Relaxed structures from a DFT study of a regular Zn-O bond near the interface of amorphous HfO2 on amorphous In3GaZn2O8

They can include metastable forms and reference structures, such as a clean host or a free molecule. Learned potentials proposed many of the starting structures, and made any amorphous part.

A reaction's end (FGa10HHf40In30O160Zn20), relaxed in HSE06:
262
Lattice="11 0 0 0 11 0 0 0 26.6804" pbc="T T T"
O 4.342 5.777 0.327
In 1.72 9.242 0.27
O 5.051 0.022 0.531
O 3.48 8.285 0.721
Ga 0.832 4.077 0.755
O 10.509 5.393 0.918
In 9.639 1.823 0.964
Zn 5.081 1.882 1.108
O 0.409 7.785 1.12
O 7.035 5.309 1.435
Zn 6.91 7.399 1.423
O 7.433 9.67 1.473
O 8.862 7.357 1.57
In 9.618 9.397 1.801
In 1.905 0.939 1.945
O 0.608 2.589 1.914
O 0.708 10.21 1.906
O 1.944 5.066 1.965
In 4.855 9.519 1.965
In 3.667 6.524 2.108
Zn 7.225 0.408 2.316
O 3.569 2.149 2.429
In 8.903 5.273 2.356
Ga 0.739 6.462 2.402
O 9.243 0.409 2.49
O 6.452 2.283 2.523
Zn 5.95 4.129 2.455
O 9.178 3.209 2.771
O 5.384 7.626 2.755
O 3.118 10.407 2.931
Zn 3.032 3.814 3.263
O 2.125 7.358 3.266
O 4.611 5.037 3.444
O 5.776 10.704 3.553
O 10.5 5.979 3.656
In 1.537 9.249 3.708
Zn 4.221 0.847 3.846
O 10.264 9.101 3.89
Zn 7.779 2.438 3.982
In 0.012 3.35 3.996
O 7.905 5.628 4.24
O 0.663 1.28 4.311
In 9.944 0.115 4.537
In 5.776 6.587 4.655
In 9.239 7.39 4.677
O 1.859 3.986 4.75
O 7.283 8.105 4.847
O 8.013 0.679 4.952
In 6.633 9.937 5.328
O 3.475 1.323 5.501
O 9.82 3.691 5.634
O 7.087 3.092 5.694
O 3.843 6.912 5.667
O 1.849 9.268 5.756
Ga 8.101 4.658 5.857
In 2.619 5.265 6.194
In 1.534 1.131 6.255
O 6.328 5.521 6.34
O 4.737 9.712 6.315
O 10.666 0.013 6.538
Ga 3.363 8.461 6.53
O 9.899 7.917 6.554
Ga 4.263 0.408 6.908
Zn 5.519 3.587 6.859
In 7.623 1.411 6.979
Zn 0.326 9.148 6.991
O 7.447 10.345 7.2
O 5.568 1.569 7.407
O 3.84 4.248 7.463
O 8.823 5.306 7.454
O 1.043 5.522 7.456
In 10.607 3.978 7.642
O 2.739 0.291 7.9
O 0.869 2.255 7.916
Ga 9.152 7.043 7.951
O 9.101 2.307 8.058
Zn 6.38 6.073 8.152
O 2.869 8.09 8.274
In 10.313 0.549 8.568
O 7.544 7.561 8.738
O 6.346 4.079 8.769
O 0.528 9.74 8.875
Zn 1.478 6.693 8.978
In 7.056 9.682 9.106
O 10.43 7.018 9.278
Zn 5.436 1.3 9.444
Zn 2.154 1.935 9.357
In 4.321 4.463 9.502
In 2.671 9.808 9.511
O 4.999 10.362 9.57
O 7.314 1.152 9.661
In 8.057 3.402 9.668
O 10.095 4.26 9.749
O 9.081 10.021 9.731
O 5.276 6.409 9.794
O 4.012 2.468 9.885
O 2.676 5.598 10.249
Ga 10.538 8.777 10.254
O 10.463 1.171 10.505
O 2.347 0.457 10.735
O 1.377 7.943 10.715
Ga 9.802 5.889 10.779
In 6.997 7.035 11.001
In 3.744 7.211 11.007
O 8.013 5.258 11.136
In 8.528 0.59 11.246
O 1.679 2.946 11.203
O 6.662 9.068 11.163
O 9.184 7.642 11.304
In 10.642 3.029 11.515
O 8.569 2.728 11.587
O 3.564 9.145 11.553
Ga 5.168 10.118 11.562
Zn 0.766 0.35 11.804
In 3.602 1.918 11.922
In 2.039 4.762 12.139
O 10.869 9.637 12.066
O 5.444 0.886 12.155
O 4.029 4.044 12.205
O 10.885 5.205 12.171
O 5.311 6.811 12.498
In 1.339 8.27 12.789
Zn 8.004 4.014 12.933
O 8.254 10.645 13.05
O 10.811 1.508 13.135
In 9.148 8.722 13.068
Ga 4.907 5.194 13.297
O 2.547 6.538 13.259
O 2.645 0.973 13.563
O 5.25 9.911 13.645
F 7.582 2.052 13.778
O 6.394 4.355 13.855
O 10.692 7.45 13.866
Zn 5.852 8.091 13.939
O 1.176 3.851 13.993
O 7.696 7.685 14.036
Hf 6.428 0.507 14.266
Zn 3.438 10.322 14.345
Zn 9.626 0.613 14.447
O 9.232 4.482 14.436
Hf 10.954 5.524 14.38
Hf 1.216 1.907 14.62
O 2.211 8.782 14.666
O 5.134 1.963 15.104
O 4.292 5.33 15.074
Hf 3.095 6.998 15.373
O 0.443 10.993 15.4
O 8.093 0.203 15.515
Zn 8.255 6.76 15.555
O 4.865 8.021 15.646
O 10.305 2.319 15.734
Hf 5.788 3.884 15.747
O 1.449 5.896 15.846
O 2.369 2.349 16.24
O 5.817 10.833 16.229
O 9.948 5.973 16.259
O 3.09 10.73 16.287
O 7.413 2.748 16.443
O 7.074 5.352 16.406
H 10.411 1.79 16.534
Hf 9.097 3.949 16.496
Hf 1.347 9.755 16.673
Hf 4.307 1.233 16.862
O 7.601 7.937 17.068
Hf 5.775 8.962 17.184
Hf 7.749 0.879 17.346
O 4.605 3.416 17.341
O 2.448 7.849 17.273
O 10.766 8.304 17.388
O 0.085 4.096 17.563
Hf 0.6 6.422 17.64
O 9.468 10.694 17.74
Hf 1.996 3.333 17.903
O 9.27 2.088 18.22
O 8.607 4.675 18.289
O 5.901 1.272 18.364
Hf 7.041 6.056 18.353
O 5.28 7.401 18.405
Hf 9.019 8.813 18.358
O 4.467 9.897 18.533
O 7.194 10.022 18.527
O 1.271 10.687 18.482
O 3.334 1.911 18.695
O 2.138 5.202 18.702
O 0.874 2.15 19.125
Hf 10.474 0.563 19.28
O 5.947 4.832 19.32
Hf 5.221 3.011 19.449
Hf 10.059 3.679 19.448
Hf 3.596 8.157 19.398
O 10.672 5.881 19.511
O 8.32 7.191 19.506
O 1.494 7.737 19.771
O 10 9.473 20.027
Hf 5.868 10.699 20.039
Hf 2.485 0.69 20.103
O 6.811 2.474 20.518
Hf 1.521 5.793 20.639
O 3.618 6.559 20.648
O 4.496 1.041 20.739
O 9.82 1.952 20.719
O 8.736 4.495 20.767
O 2.705 9.727 20.753
O 5.052 9.026 20.909
O 0.629 0.193 21.026
O 0.491 3.998 21.039
Hf 9.292 6.349 21.147
O 4.285 3.695 21.157
Hf 0.698 9.078 21.211
O 7.307 10.64 21.382
O 2.289 1.932 21.732
O 0.099 6.984 21.889
Hf 7.478 3.501 22.011
Hf 0.31 2.161 22.1
O 8.04 7.619 22.106
Hf 4.385 5.5 22.23
O 6.405 5.223 22.39
O 2.255 5.647 22.537
Hf 3.895 9.147 22.607
Hf 4.148 2.155 22.662
Hf 8.208 9.533 22.667
O 1.96 8.565 22.834
O 10.223 9.405 22.813
O 4.204 0.042 23.129
O 8.852 5.375 23.094
O 6.189 2.365 23.269
O 8.895 2.626 23.289
O 4.787 7.379 23.275
O 4.035 4.058 23.64
O 0.592 0.689 23.733
O 0.425 3.261 23.828
Hf 7.265 6.596 23.81
Hf 1.35 6.869 23.833
O 7.282 8.656 24.267
O 8.617 10.921 24.252
O 3.21 1.833 24.569
Hf 9.714 4.221 24.562
Hf 7.536 1.709 24.683
Hf 10.511 10.255 24.701
O 6.139 0.201 24.946
O 10.934 5.917 24.916
O 3.749 9.211 24.855
O 5.759 5.811 25.004
O 2.811 6.313 25.051
O 0.592 8.514 25.247
Hf 4.131 0.126 25.272
Hf 1.17 1.907 25.272
O 8.035 3.516 25.491
O 8.416 6.259 25.492
Hf 3.853 4.341 25.608
Hf 4.492 7.4 25.596
Hf 7.299 9.902 26.083
O 10.852 0.576 26.205
O 10.592 3.125 26.215
O 9.302 9.159 26.22
O 2.162 3.521 26.28
Zn 6.758 4.697 26.313
O 5.27 3.19 26.405
Hf 10.029 7.118 26.369
O 2.382 0.299 26.511
O 7.956 0.97 26.633
O 6.05 8.308 26.557
